Relaxed structures from a DFT study of B on Si's site next to a vacancy of C in SiC (F-43m)

They can include metastable forms and reference structures, such as a clean host or a free molecule. Learned potentials proposed many of the starting structures, and made any amorphous part.

A periodic cell (BC127Si127, charge +1), relaxed in HSE06:
255
Lattice="-8.6976 8.6976 8.6976 8.6976 -8.6976 8.6976 8.6976 8.6976 -8.6976" pbc="T T T"
Si 8.688 6.528 -6.515
Si 6.522 8.703 -6.521
C 7.609 5.436 -5.435
C 5.436 7.614 -5.436
Si 8.696 4.351 -4.344
Si 6.521 6.526 -4.347
Si 4.348 8.7 -4.347
C 3.262 3.263 -3.263
C 7.611 3.265 -3.261
C 11.961 3.262 -3.261
C 5.436 5.438 -3.262
C 9.785 5.438 -3.261
C 7.61 7.614 -3.262
C 5.432 9.791 -3.259
C 3.272 11.991 -3.233
Si 4.353 2.181 -2.179
Si 13.049 2.174 -2.173
Si 10.871 4.348 -2.173
Si 6.524 4.352 -2.174
Si 4.348 6.523 -2.174
Si 8.697 6.526 -2.173
Si 6.521 8.7 -2.174
Si 4.346 10.869 -2.172
C 3.265 1.092 -1.092
C 11.961 1.089 -1.086
C 1.089 3.261 -1.088
C 5.437 3.263 -1.088
C 9.783 3.26 -1.087
C 3.261 5.437 -1.087
C 7.611 5.438 -1.086
C 5.438 7.611 -1.086
C 3.26 9.786 -1.086
C 1.081 11.953 -1.067
Si 0.009 -0.005 0.003
Si 13.046 0.005 0.004
Si 2.178 2.176 -0.004
Si 6.52 2.17 -0.005
Si 10.872 2.175 0
Si 0 4.349 0
Si 4.35 4.35 0
Si 8.697 4.349 0
Si 2.173 6.522 0
Si 6.528 6.524 0.004
Si 4.35 8.694 0.001
Si 2.166 10.851 0.007
Si 4.338 13.007 0.04
Si 2.134 15.209 0.039
C 11.959 -1.082 1.09
C 1.091 1.084 1.083
C 5.428 1.062 1.061
C 9.781 1.087 1.086
C 14.134 1.095 1.095
C -1.088 3.263 1.09
C 3.262 3.261 1.085
C 7.609 3.258 1.086
C 11.959 3.264 1.088
C 1.085 5.436 1.089
C 5.44 5.437 1.09
C 9.786 5.437 1.088
C 3.263 7.61 1.087
C 7.618 7.611 1.095
C 1.083 9.779 1.091
C 5.435 9.789 1.086
C 3.241 11.953 1.093
C 1.081 14.113 1.093
C -1.083 16.307 1.086
Si 4.346 -2.176 2.178
Si 13.045 -2.172 2.175
Si 2.17 -0.005 2.165
Si 6.517 -0.005 2.161
Si 10.869 0.005 2.175
Si -0.001 2.176 2.175
Si 4.349 2.163 2.159
Si 8.696 2.174 2.173
Si 13.046 2.19 2.186
Si 2.174 4.349 2.174
Si 6.527 4.346 2.175
Si -2.178 4.354 2.179
Si 10.876 4.353 2.173
Si -0.002 6.525 2.176
Si 4.351 6.522 2.175
Si 8.712 6.524 2.186
Si 2.176 8.693 2.175
Si 6.528 8.697 2.177
Si -0.003 10.87 2.177
Si 4.354 10.863 2.183
Si 2.166 13.039 2.195
C 11.958 -3.26 3.26
C 1.088 -1.088 3.257
C 5.432 -1.09 3.256
C 9.777 -1.086 3.253
C -1.091 1.094 3.265
C 3.262 1.078 3.25
C 7.607 1.084 3.254
C 11.959 1.099 3.271
C -3.27 3.288 3.287
C 1.084 3.263 3.262
C 5.436 3.254 3.253
C 9.789 3.266 3.265
C -1.095 5.44 3.269
C 3.263 5.435 3.26
C 7.621 5.437 3.271
C 1.09 7.61 3.26
C 5.439 7.611 3.262
C -1.086 9.786 3.26
C 3.261 9.784 3.262
C 1.083 11.956 3.267
C 3.26 14.133 3.261
Si 13.045 -4.346 4.348
Si 6.521 -2.175 4.347
Si 10.867 -2.174 4.343
Si -0.003 0.006 4.349
Si 4.348 -0.002 4.347
Si 8.694 -0.001 4.343
Si 2.171 2.173 4.344
Si 6.522 2.172 4.343
Si 4.349 4.345 4.343
Si -2.173 6.546 4.347
Si 2.177 6.522 4.348
Si -4.327 8.7 4.346
Si 0.008 8.702 4.344
Si -2.17 10.88 4.344
Si 4.35 -4.349 4.353
Si 2.173 -2.173 4.353
Si -2.18 2.188 4.354
Si 10.868 2.184 4.354
Si 8.706 4.345 4.354
Si -4.347 4.407 4.375
Si -0.005 4.354 4.351
Si 6.525 6.523 4.35
Si 4.351 8.696 4.351
Si 2.176 10.871 4.354
C 5.438 -3.263 5.435
C 9.782 -3.261 5.431
C 3.26 -1.085 5.435
C 7.61 -1.087 5.433
C 11.957 -1.086 5.434
C 1.079 1.095 5.435
C 5.436 1.087 5.432
C 9.786 1.092 5.437
C -1.113 3.288 5.443
C 3.262 3.259 5.431
C 7.614 3.263 5.437
C 1.089 5.437 5.434
C 5.436 5.435 5.433
C -1.076 7.619 5.428
C 3.263 7.611 5.436
C 7.616 7.608 5.439
C -3.254 9.797 5.428
C 1.09 9.786 5.437
C 5.439 9.785 5.435
C 9.816 5.447 5.465
C -3.33 5.554 5.504
C -5.318 7.543 5.503
B -4.088 6.784 6.262
Si 6.528 -4.353 6.523
Si 10.871 -4.348 6.521
Si 4.348 -2.175 6.523
Si 8.696 -2.175 6.52
Si 2.17 0.005 6.523
Si 6.521 -0.002 6.52
Si 10.871 -0.004 6.522
Si -0.012 2.19 6.523
Si 4.347 2.174 6.52
Si 8.688 2.166 6.518
Si 2.175 4.348 6.521
Si 6.519 4.348 6.522
Si 10.832 4.31 6.535
Si -2.201 4.407 6.521
Si 0.006 6.528 6.518
Si 4.348 6.523 6.523
Si 8.694 6.521 6.525
Si -6.465 8.671 6.521
Si -2.173 8.7 6.501
Si 2.177 8.699 6.524
Si 6.525 8.696 6.524
Si -0.002 10.871 6.521
C -3.33 7.543 7.492
C 5.44 -5.439 7.61
C 3.261 -3.262 7.61
C 7.611 -3.262 7.608
C 1.084 -1.082 7.61
C 5.436 -1.087 7.609
C 9.785 -1.088 7.608
C -1.097 1.099 7.61
C 3.26 1.089 7.608
C 7.609 1.087 7.611
C -3.291 3.293 7.599
C 1.086 3.264 7.61
C 5.435 3.262 7.608
C -1.083 5.44 7.606
C 3.262 5.436 7.61
C 7.611 5.435 7.611
C -7.58 7.582 7.599
C 1.089 7.612 7.61
C 5.436 7.613 7.612
C -1.095 9.778 7.606
Si -2.202 6.525 8.639
Si -4.347 8.671 8.639
Si 6.527 -6.524 8.7
Si 4.35 -4.349 8.696
Si 2.173 -2.172 8.696
Si 6.524 -2.175 8.695
Si -0.002 0.005 8.7
Si 4.347 0.001 8.695
Si 8.696 -0.005 8.696
Si -2.18 2.184 8.701
Si 2.174 2.175 8.697
Si 6.518 2.173 8.696
Si 4.347 4.348 8.698
Si 8.676 4.341 8.705
Si 0.001 4.353 8.693
Si 2.175 6.525 8.698
Si 6.519 6.525 8.698
Si -0.005 8.695 8.693
C 5.437 -3.261 9.783
C 3.262 -1.086 9.783
C 7.611 -1.088 9.782
C 1.088 1.087 9.788
C 5.435 1.088 9.782
C -1.091 3.266 9.78
C 3.261 3.26 9.786
C 7.604 3.258 9.788
C -3.291 5.447 9.753
C 1.086 5.437 9.783
C 5.435 5.438 9.784
C -5.426 7.581 9.753
C -1.113 7.603 9.759
Si 4.353 -2.17 10.866
Si 2.179 -0.003 10.876
Si 6.527 0.004 10.864
Si 0.001 2.174 10.873
Si 4.35 2.173 10.873
Si -2.18 4.345 10.863
Si 2.174 4.349 10.872
Si 6.518 4.351 10.873
Si -0.012 6.524 10.857
C 5.444 -1.079 11.947
C -1.097 5.437 11.948
C 3.265 -3.257 11.955
C 1.113 -1.095 11.984
C -1.081 1.084 11.962
C 3.265 1.08 11.966
C -3.263 3.263 11.955
C 1.088 3.259 11.96
C 5.435 3.265 11.958
Si -2.169 2.172 13.047
Si 2.179 2.17 13.049
Si -0.002 4.347 13.042
Si 2.232 -2.172 13.073
Si 0.012 -0.005 13.052
C 1.113 1.062 14.141
C -1.08 3.254 14.133
Si 0.015 2.163 15.22
C -1.077 1.078 16.307

A periodic cell (BC127Si127, charge +1), relaxed in DD-r2SCAN (15.3% exact exchange):
255
Lattice="-8.6887 8.6887 8.6887 8.6887 -8.6887 8.6887 8.6887 8.6887 -8.6887" pbc="T T T"
C 7.606 7.602 -7.603
Si 8.679 6.522 -6.507
Si 6.515 8.694 -6.513
C 7.601 5.43 -5.429
C 11.945 5.429 -5.43
C 5.43 7.606 -5.429
Si 8.687 4.346 -4.339
Si 6.514 6.519 -4.342
Si 4.343 8.69 -4.342
C 3.258 3.26 -3.259
C 7.603 3.261 -3.257
C 11.948 3.258 -3.257
C 5.43 5.432 -3.258
C 9.774 5.432 -3.257
C 7.601 7.606 -3.258
C 5.426 9.78 -3.255
C 3.268 11.977 -3.229
Si 4.348 2.178 -2.176
Si 13.035 2.171 -2.17
Si 6.517 4.347 -2.171
Si 10.86 4.344 -2.171
Si 4.343 6.516 -2.171
Si 8.687 6.519 -2.17
Si 6.514 8.69 -2.171
Si 4.341 10.857 -2.169
C 3.262 1.09 -1.09
C 11.948 1.087 -1.085
C 1.087 3.257 -1.086
C 5.431 3.26 -1.086
C 9.772 3.257 -1.085
C 3.257 5.431 -1.086
C 7.603 5.432 -1.085
C 5.432 7.603 -1.084
C 3.256 9.775 -1.084
C 1.079 11.94 -1.066
Si 0.007 -0.004 0.005
Si 13.032 0.005 0.004
Si 2.175 2.173 -0.004
Si 6.513 2.167 -0.004
Si 10.86 2.172 0.001
Si -0.001 4.344 0
Si 4.345 4.345 0.001
Si 8.688 4.344 0.001
Si 2.171 6.515 0.001
Si 6.521 6.516 0.004
Si 4.345 8.684 0.001
Si 2.164 10.84 0.008
Si 4.334 12.992 0.042
Si 2.13 15.196 0.041
C 11.946 -1.082 1.089
C 1.089 1.083 1.082
C 5.422 1.061 1.061
C 9.771 1.085 1.085
C 14.119 1.094 1.094
C -1.088 3.259 1.09
C 3.258 3.257 1.085
C 7.601 3.255 1.085
C 11.947 3.26 1.088
C 1.084 5.43 1.088
C 5.434 5.431 1.089
C 9.776 5.431 1.088
C 3.259 7.602 1.086
C 7.61 7.603 1.094
C 1.082 9.769 1.09
C 5.429 9.778 1.086
C 3.238 11.94 1.093
C 1.079 14.099 1.093
Si 4.341 -2.175 2.176
Si 13.031 -2.17 2.173
Si 2.167 -0.004 2.165
Si 6.51 -0.006 2.159
Si 10.857 0.004 2.173
Si -0.002 2.174 2.174
Si 4.344 2.161 2.157
Si 8.687 2.171 2.171
Si 13.032 2.187 2.184
Si -2.176 4.349 2.177
Si 2.171 4.344 2.173
Si 6.52 4.341 2.173
Si 10.864 4.348 2.171
Si -0.002 6.518 2.174
Si 4.346 6.515 2.173
Si 8.703 6.516 2.184
Si 2.173 8.683 2.174
Si 6.522 8.687 2.176
Si -0.003 10.858 2.175
Si 4.349 10.851 2.182
Si 2.164 13.025 2.194
C 3.258 1.077 3.248
C 11.945 -3.257 3.257
C 1.086 -1.087 3.255
C 5.426 -1.09 3.253
C 9.766 -1.086 3.251
C -1.09 1.093 3.262
C 7.598 1.082 3.252
C 11.947 1.097 3.268
C -3.266 3.284 3.283
C 1.082 3.259 3.259
C 5.43 3.251 3.251
C 9.778 3.262 3.262
C -1.093 5.434 3.265
C 3.259 5.429 3.257
C 7.613 5.431 3.268
C 1.088 7.602 3.257
C 5.433 7.603 3.259
C -1.085 9.776 3.257
C 3.257 9.774 3.26
C 1.082 11.943 3.264
Si 4.345 -4.345 4.349
Si 13.031 -4.342 4.344
Si 2.171 -2.171 4.349
Si 6.514 -2.173 4.343
Si 10.856 -2.172 4.34
Si -0.004 0.006 4.346
Si 4.343 -0.002 4.343
Si 8.685 -0.001 4.339
Si 2.169 2.171 4.34
Si 6.515 2.169 4.339
Si 10.856 2.18 4.349
Si -0.005 4.349 4.348
Si 4.344 4.34 4.34
Si 8.696 4.34 4.349
Si -2.17 6.539 4.342
Si 2.174 6.515 4.344
Si 6.518 6.515 4.347
Si -4.323 8.691 4.342
Si 0.007 8.693 4.34
Si 4.347 8.686 4.347
Si -2.168 10.869 4.34
Si 2.173 10.859 4.35
Si -2.179 2.185 4.351
Si -4.344 4.402 4.371
C 5.432 -3.26 5.43
C 9.771 -3.258 5.426
C 3.256 -1.084 5.43
C 7.601 -1.086 5.428
C 11.944 -1.086 5.429
C 1.078 1.094 5.43
C 5.43 1.085 5.428
C 9.775 1.09 5.432
C -1.112 3.284 5.438
C 3.258 3.255 5.426
C 7.606 3.259 5.432
C 1.087 5.431 5.429
C 5.43 5.429 5.429
C -1.075 7.611 5.423
C 3.259 7.602 5.431
C 7.607 7.599 5.434
C -3.251 9.786 5.423
C 1.088 9.776 5.431
C 5.433 9.774 5.431
C 9.804 5.441 5.459
C -3.324 5.546 5.496
C -5.315 7.537 5.496
B -4.084 6.777 6.256
Si 6.521 -4.349 6.517
Si 10.86 -4.344 6.515
Si 4.343 -2.173 6.517
Si 8.687 -2.174 6.514
Si 2.167 0.005 6.517
Si 6.514 -0.002 6.514
Si 10.859 -0.004 6.515
Si -0.012 2.187 6.517
Si 4.342 2.171 6.514
Si 8.679 2.163 6.512
Si 2.172 4.344 6.515
Si 6.512 4.343 6.515
Si 10.819 4.303 6.526
Si -2.199 4.402 6.516
Si 0.006 6.521 6.512
Si 4.344 6.516 6.517
Si 8.684 6.514 6.519
Si -6.46 8.662 6.516
Si -2.17 8.691 6.494
Si 2.174 8.689 6.518
Si 6.518 8.687 6.518
Si -0.002 10.86 6.515
C -3.324 7.537 7.487
C 5.434 -5.433 7.603
C 3.257 -3.259 7.603
C 7.603 -3.259 7.601
C 1.083 -1.082 7.603
C 5.43 -1.086 7.602
C 9.774 -1.087 7.601
C -1.096 1.097 7.603
C 3.257 1.087 7.601
C 7.601 1.085 7.604
C -3.287 3.288 7.593
C 1.084 3.26 7.603
C 5.429 3.258 7.601
C -1.083 5.435 7.599
C 3.258 5.43 7.603
C 7.602 5.429 7.604
C -7.573 7.574 7.593
C 1.087 7.604 7.602
C 5.43 7.605 7.605
C -1.093 9.768 7.599
Si -2.199 6.518 8.631
Si -4.344 8.662 8.631
Si 6.52 -6.517 8.692
Si 4.345 -4.345 8.688
Si 2.171 -2.17 8.688
Si 6.517 -2.173 8.686
Si -0.002 0.004 8.692
Si 4.343 0.001 8.686
Si 8.687 -0.005 8.687
Si -2.177 2.18 8.693
Si 2.171 2.172 8.689
Si 6.511 2.171 8.687
Si 0.001 4.348 8.685
Si 4.342 4.344 8.689
Si 8.667 4.336 8.697
Si 2.172 6.518 8.689
Si 6.512 6.518 8.69
Si -0.005 8.686 8.684
C -3.287 5.441 9.745
C -5.421 7.574 9.745
C -1.112 7.595 9.749
C 5.431 -3.258 9.773
C 3.258 -1.085 9.773
C 7.603 -1.087 9.772
C 1.087 1.085 9.778
C 5.429 1.087 9.772
C -1.09 3.262 9.771
C 3.257 3.257 9.777
C 7.596 3.255 9.779
C 1.084 5.431 9.773
C 5.429 5.432 9.775
Si -0.012 6.516 10.846
Si 4.348 -2.168 10.855
Si 2.176 -0.003 10.866
Si 6.52 0.004 10.853
Si 0.001 2.171 10.862
Si 4.346 2.171 10.862
Si -2.177 4.34 10.853
Si 2.171 4.344 10.861
Si 6.511 4.346 10.862
C 3.262 -3.254 11.943
C 5.438 -1.078 11.935
C -3.26 3.259 11.944
C 1.087 3.255 11.948
C 5.429 3.261 11.946
C -1.096 5.431 11.937
C 1.111 -1.094 11.972
C -1.08 1.082 11.951
C 3.261 1.079 11.954
Si 0.012 -0.006 13.039
Si -2.167 2.169 13.035
Si 2.176 2.167 13.036
Si -0.002 4.341 13.029
Si 2.229 -2.171 13.06
C 1.111 1.061 14.127
C -1.079 3.251 14.119
Si 0.014 2.161 15.205
C -1.076 1.077 16.291

A periodic cell (BC127Si127, charge +1), relaxed in r2SCAN:
255
Lattice="-8.7134 8.7134 8.7134 8.7134 -8.7134 8.7134 8.7134 8.7134 -8.7134" pbc="T T T"
C 7.627 7.624 -7.625
Si 8.703 6.541 -6.525
Si 6.533 8.719 -6.531
C 7.622 5.445 -5.444
C 11.979 5.444 -5.446
C 5.445 7.627 -5.445
Si 8.712 4.358 -4.351
Si 6.532 6.538 -4.354
Si 4.355 8.715 -4.354
C 3.267 3.269 -3.268
C 7.625 3.27 -3.267
C 11.982 3.267 -3.266
C 5.445 5.447 -3.267
C 9.802 5.448 -3.266
C 7.623 7.627 -3.267
C 5.442 9.808 -3.264
C 3.277 12.01 -3.24
Si 4.361 2.184 -2.183
Si 13.072 2.177 -2.177
Si 6.535 4.359 -2.177
Si 10.891 4.356 -2.177
Si 4.356 6.535 -2.178
Si 8.712 6.538 -2.177
Si 6.532 8.715 -2.177
Si 4.354 10.888 -2.176
C 3.271 1.093 -1.093
C 11.982 1.09 -1.088
C 1.09 3.266 -1.089
C 5.447 3.269 -1.089
C 9.8 3.266 -1.088
C 3.267 5.446 -1.089
C 7.625 5.447 -1.088
C 5.447 7.625 -1.087
C 3.265 9.803 -1.087
C 1.081 11.974 -1.069
Si 0.007 -0.004 0.005
Si 13.07 0.005 0.004
Si 2.182 2.18 -0.004
Si 6.531 2.174 -0.004
Si 10.891 2.178 0.001
Si -0.001 4.356 0
Si 4.358 4.357 0.001
Si 8.713 4.357 0.001
Si 2.177 6.534 0.001
Si 6.539 6.535 0.004
Si 4.357 8.709 0.001
Si 2.17 10.871 0.008
Si 4.347 13.029 0.041
Si 2.137 15.239 0.041
C 11.981 -1.085 1.092
C 1.092 1.086 1.086
C 5.438 1.064 1.064
C 9.799 1.088 1.088
C 14.159 1.097 1.097
C -1.091 3.269 1.093
C 3.267 3.266 1.088
C 7.623 3.264 1.088
C 11.981 3.269 1.091
C 1.087 5.445 1.091
C 5.45 5.446 1.092
C 9.804 5.446 1.091
C 3.269 7.623 1.09
C 7.631 7.625 1.097
C 1.085 9.797 1.093
C 5.445 9.806 1.089
C 3.247 11.973 1.097
C 1.081 14.139 1.097
Si 4.354 -2.181 2.182
Si 13.068 -2.176 2.179
Si 2.173 -0.004 2.171
Si 6.528 -0.006 2.165
Si 10.888 0.004 2.179
Si -0.002 2.18 2.18
Si 4.356 2.167 2.164
Si 8.711 2.177 2.176
Si 13.069 2.193 2.19
Si -2.182 4.361 2.183
Si 2.178 4.356 2.179
Si 6.538 4.354 2.179
Si 10.895 4.361 2.177
Si -0.002 6.537 2.18
Si 4.359 6.534 2.179
Si 8.728 6.535 2.19
Si 2.179 8.708 2.18
Si 6.54 8.712 2.182
Si -0.003 10.889 2.181
Si 4.362 10.882 2.188
Si 2.17 13.062 2.2
C 11.979 -3.266 3.266
C 1.089 -1.09 3.264
C 5.442 -1.093 3.262
C 9.794 -1.089 3.26
C -1.093 1.096 3.272
C 3.267 1.08 3.257
C 7.62 1.085 3.261
C 11.981 1.1 3.277
C -3.276 3.293 3.293
C 1.085 3.269 3.269
C 5.446 3.26 3.26
C 9.806 3.271 3.271
C -1.097 5.45 3.275
C 3.268 5.445 3.266
C 7.634 5.446 3.277
C 1.092 7.624 3.267
C 5.448 7.624 3.269
C -1.088 9.804 3.266
C 3.266 9.801 3.269
C 1.085 11.977 3.274
Si 4.357 -4.358 4.361
Si 13.068 -4.354 4.356
Si 2.177 -2.177 4.361
Si 6.532 -2.179 4.355
Si 10.887 -2.178 4.352
Si -0.004 0.006 4.358
Si 4.355 -0.002 4.355
Si 8.709 -0.002 4.351
Si -2.185 2.191 4.363
Si 2.175 2.178 4.353
Si 6.533 2.175 4.351
Si 10.886 2.186 4.361
Si -4.356 4.414 4.383
Si -0.005 4.361 4.36
Si 4.356 4.353 4.352
Si 8.72 4.352 4.361
Si 2.18 6.534 4.356
Si 6.536 6.534 4.359
Si -2.176 6.558 4.354
Si -4.335 8.716 4.354
Si 0.008 8.718 4.353
Si 4.359 8.711 4.359
Si -2.175 10.9 4.353
Si 2.179 10.89 4.362
C 5.447 -3.269 5.446
C 9.799 -3.267 5.442
C 3.265 -1.087 5.446
C 7.623 -1.089 5.443
C 11.978 -1.089 5.444
C 1.081 1.097 5.446
C 5.445 1.088 5.443
C 9.803 1.093 5.447
C 3.267 3.265 5.442
C 7.627 3.268 5.447
C 1.09 5.446 5.445
C 5.446 5.444 5.444
C -1.078 7.632 5.438
C 3.268 7.624 5.446
C 7.629 7.621 5.45
C -3.26 9.814 5.438
C 1.091 9.804 5.447
C 5.448 9.802 5.446
C -1.115 3.293 5.454
C 9.831 5.456 5.474
C -3.335 5.563 5.513
C -5.329 7.558 5.513
B -4.096 6.796 6.274
Si 6.539 -4.361 6.535
Si 10.891 -4.356 6.534
Si 4.356 -2.179 6.535
Si 8.712 -2.18 6.533
Si 2.174 0.005 6.535
Si 6.532 -0.002 6.532
Si 10.89 -0.004 6.534
Si -0.012 2.193 6.535
Si 4.355 2.177 6.533
Si 8.703 2.169 6.53
Si 10.85 4.316 6.545
Si -2.205 4.414 6.534
Si 2.178 4.356 6.534
Si 6.53 4.356 6.534
Si 0.006 6.54 6.531
Si 4.356 6.535 6.536
Si 8.709 6.533 6.538
Si -6.478 8.687 6.534
Si -2.176 8.716 6.513
Si 2.18 8.714 6.536
Si 6.536 8.711 6.536
Si -0.002 10.891 6.533
C -3.335 7.558 7.507
C 5.45 -5.449 7.624
C 3.267 -3.268 7.624
C 7.625 -3.269 7.623
C 1.086 -1.085 7.624
C 5.445 -1.089 7.623
C 9.802 -1.09 7.623
C -1.099 1.1 7.624
C 3.266 1.09 7.623
C 7.622 1.088 7.625
C -3.296 3.297 7.614
C 1.087 3.269 7.624
C 5.444 3.267 7.623
C -1.086 5.45 7.62
C 3.267 5.446 7.625
C 7.624 5.444 7.626
C -7.596 7.597 7.614
C 1.09 7.625 7.624
C 5.446 7.626 7.626
C -1.097 9.796 7.621
Si 6.539 -6.536 8.717
Si 4.358 -4.357 8.713
Si 2.177 -2.177 8.713
Si 6.535 -2.179 8.711
Si -0.001 0.004 8.717
Si 4.355 0.001 8.711
Si 8.712 -0.005 8.712
Si -2.183 2.186 8.719
Si 2.178 2.178 8.714
Si 6.529 2.177 8.712
Si 8.692 4.349 8.721
Si 0.001 4.361 8.71
Si 4.355 4.356 8.714
Si -2.205 6.536 8.656
Si 2.178 6.537 8.714
Si 6.53 6.536 8.715
Si -4.356 8.687 8.656
Si -0.005 8.71 8.709
C 5.447 -3.267 9.801
C 3.267 -1.088 9.801
C 7.625 -1.09 9.8
C 1.09 1.088 9.806
C 5.445 1.09 9.8
C -1.093 3.271 9.799
C 3.266 3.266 9.805
C 7.618 3.264 9.807
C 1.087 5.446 9.801
C 5.444 5.448 9.803
C -3.296 5.456 9.774
C -5.436 7.597 9.773
C -1.115 7.617 9.777
Si 4.361 -2.174 10.886
Si 2.182 -0.003 10.897
Si 6.539 0.004 10.884
Si 0.002 2.177 10.894
Si 4.358 2.177 10.893
Si -2.183 4.352 10.885
Si 2.178 4.357 10.892
Si 6.529 4.358 10.893
Si -0.012 6.535 10.877
C 3.271 -3.263 11.977
C 1.114 -1.097 12.006
C 5.453 -1.081 11.969
C -1.083 1.085 11.985
C 3.271 1.082 11.988
C -3.269 3.268 11.978
C 1.09 3.264 11.982
C 5.445 3.27 11.98
C -1.099 5.446 11.971
Si 2.235 -2.177 13.097
Si 0.013 -0.006 13.076
Si -2.173 2.175 13.072
Si 2.183 2.174 13.073
Si -0.001 4.354 13.066
C 1.114 1.064 14.167
C -1.082 3.26 14.159
Si 0.014 2.167 15.249
C -1.079 1.08 16.338
